Relaxed structures: Im-3m Na(100) on P63/mmc Na3P(0001)

6 cells of Na(100) on 5 of Na3P(0001), with [010] along [1-100]; the film is strained by +1.4% and −2.4% in the plane and +0.9% along its normal. The learned potential PET-MAD placed the film on the substrate, for up to three pairs of terminations. DFT then relaxed up to 6 Å on each side of the interface, with the rest of the substrate held and the rest of the film rigid, and the same atoms of each slab alone.

The interface (Na126P30), relaxed in r2SCAN+rVV10:
156
Lattice="0 8.4854 0 -12.2477 -4.2427 0 0 0 50.4" pbc="T T F"
Na -9.797 -2.825 6.695
Na -7.347 1.418 6.695
Na -2.448 1.418 6.695
Na -4.898 5.66 6.695
Na 0.001 5.66 6.695
P -7.35 -1.414 8.113
P -9.8 2.829 8.113
P -4.901 2.829 8.113
P -0.002 2.829 8.113
P -2.451 7.072 8.113
Na -9.797 0 8.179
Na -4.899 0 8.179
Na 0.001 0 8.179
Na -7.348 4.243 8.179
Na -2.449 4.243 8.179
Na -9.805 -2.831 9.626
Na -7.356 1.411 9.626
Na -2.457 1.411 9.626
Na -4.906 5.654 9.626
Na -0.007 5.654 9.626
Na -7.36 -1.415 11.016
Na -9.81 2.828 11.016
Na -4.911 2.828 11.016
Na -0.012 2.828 11.016
Na -2.461 7.071 11.016
P -9.798 -2.829 12.49
Na -9.798 0 12.49
Na -4.899 0 12.49
Na 0 0 12.49
P -7.349 1.414 12.49
P -2.45 1.414 12.49
Na -7.349 4.243 12.49
Na -2.45 4.243 12.49
P -4.899 5.657 12.49
P 0 5.657 12.49
Na -7.349 -1.414 13.961
Na -9.798 2.829 13.961
Na -4.899 2.829 13.961
Na 0 2.829 13.961
Na -2.45 7.071 13.961
Na -9.798 -2.829 15.386
Na -7.349 1.414 15.386
Na -2.45 1.414 15.386
Na -4.899 5.657 15.386
Na 0 5.657 15.386
P -7.349 -1.414 16.857
Na -9.798 0 16.857
Na -4.899 0 16.857
Na 0 0 16.857
P -9.798 2.829 16.857
P -4.899 2.829 16.857
P 0 2.829 16.857
Na -7.349 4.243 16.857
Na -2.45 4.243 16.857
P -2.45 7.071 16.857
Na -9.798 -2.829 18.328
Na -7.349 1.414 18.328
Na -2.45 1.414 18.328
Na -4.899 5.657 18.328
Na 0 5.657 18.328
Na -7.349 -1.414 19.753
Na -9.798 2.829 19.753
Na -4.899 2.829 19.753
Na 0 2.829 19.753
Na -2.45 7.071 19.753
P -9.798 -2.829 21.224
Na -9.798 0 21.224
Na -4.899 0 21.224
Na 0 0 21.224
P -7.349 1.414 21.224
P -2.45 1.414 21.224
Na -7.349 4.243 21.224
Na -2.45 4.243 21.224
P -4.899 5.657 21.224
P 0 5.657 21.224
Na -7.349 -1.414 22.695
Na -9.798 2.829 22.695
Na -4.899 2.829 22.695
Na 0 2.829 22.695
Na -2.45 7.071 22.695
Na -9.798 -2.829 24.12
Na -7.349 1.414 24.12
Na -2.45 1.414 24.12
Na -4.899 5.657 24.12
Na 0 5.657 24.12
P -7.349 -1.414 25.591
Na -9.798 0 25.591
Na -4.899 0 25.591
Na 0 0 25.591
P -9.798 2.829 25.591
P -4.899 2.829 25.591
P 0 2.829 25.591
Na -7.349 4.243 25.591
Na -2.45 4.243 25.591
P -2.45 7.071 25.591
Na -7.387 1.453 27.008
Na -9.758 -2.89 27.067
Na -2.279 1.474 27.061
Na -4.936 5.608 27.08
Na -0.134 5.7 27.057
Na -4.839 2.467 28.445
Na -2.676 7.234 28.43
Na -11.976 -1.302 28.485
Na -7.369 -1.165 28.534
Na -9.902 2.578 28.503
Na -7.312 4.301 29.256
Na -2.555 4.247 29.661
Na -12.169 -4.213 29.916
P -9.742 -2.801 29.941
P -2.476 1.378 29.933
P -7.348 1.504 29.914
P -0.021 5.619 29.914
P -4.902 5.705 29.966
Na -9.757 0.007 30.427
Na -4.971 -0.001 30.411
Na -2.18 7.082 31.233
Na -0.517 3.035 31.35
Na -5.319 3.155 31.32
Na -9.226 3.209 31.378
Na -7.327 -2.011 31.475
Na -2.881 1.365 32.844
Na -11.815 1.527 32.803
Na -10.581 -2.852 32.888
Na -7.33 1.138 32.943
Na -4.107 5.53 32.986
Na -7.353 4.938 34.379
Na -1.14 3.471 35.164
Na -1.32 7.69 35.188
Na -9.437 -0.66 35.292
Na -5.278 -0.686 35.313
Na -4.945 2.949 35.386
Na -9.781 2.997 35.375
Na -11.396 -2.976 37.441
Na -3.323 5.497 37.442
Na -7.368 1.305 37.575
Na -11.593 1.204 37.665
Na -3.116 1.193 37.665
Na -7.358 5.5 37.688
Na -9.4 -0.876 39.757
Na -5.318 -0.876 39.757
Na -9.4 3.367 39.757
Na -5.318 3.367 39.757
Na -1.235 3.367 39.757
Na -1.235 7.609 39.757
Na -11.444 -2.996 41.834
Na -11.444 1.247 41.834
Na -7.361 1.247 41.834
Na -3.278 1.247 41.834
Na -7.361 5.489 41.834
Na -3.278 5.489 41.834
Na -9.4 -0.872 44.011
Na -5.317 -0.872 44.011
Na -9.4 3.37 44.011
Na -5.317 3.37 44.011
Na -1.235 3.37 44.011
Na -1.235 7.613 44.011

The strained slab of Im-3m Na(100) alone (Na36), relaxed in r2SCAN+rVV10:
36
Lattice="0 8.4854 0 -12.2477 -4.2427 0 0 0 24" pbc="T T F"
Na -11.44 -2.998 6.707
Na -11.439 1.245 6.71
Na -7.349 1.231 6.711
Na -3.274 1.239 6.698
Na -7.358 5.483 6.713
Na -3.287 5.492 6.699
Na -9.405 -0.881 8.886
Na -5.308 -0.877 8.89
Na -9.4 3.36 8.881
Na -5.311 3.358 8.883
Na -1.246 3.361 8.876
Na -1.24 7.608 8.882
Na -11.446 -3.003 10.957
Na -11.445 1.237 10.955
Na -7.359 1.239 10.959
Na -3.273 1.239 10.969
Na -7.358 5.483 10.956
Na -3.275 5.48 10.966
Na -9.399 -0.881 13.048
Na -5.317 -0.881 13.048
Na -9.399 3.362 13.048
Na -5.317 3.362 13.048
Na -1.234 3.362 13.048
Na -1.234 7.604 13.048
Na -11.443 -3.001 15.125
Na -11.443 1.242 15.125
Na -7.36 1.242 15.125
Na -3.278 1.242 15.125
Na -7.36 5.485 15.125
Na -3.278 5.484 15.125
Na -9.399 -0.877 17.301
Na -5.317 -0.877 17.301
Na -9.399 3.365 17.301
Na -5.317 3.365 17.301
Na -1.234 3.365 17.301
Na -1.234 7.608 17.301
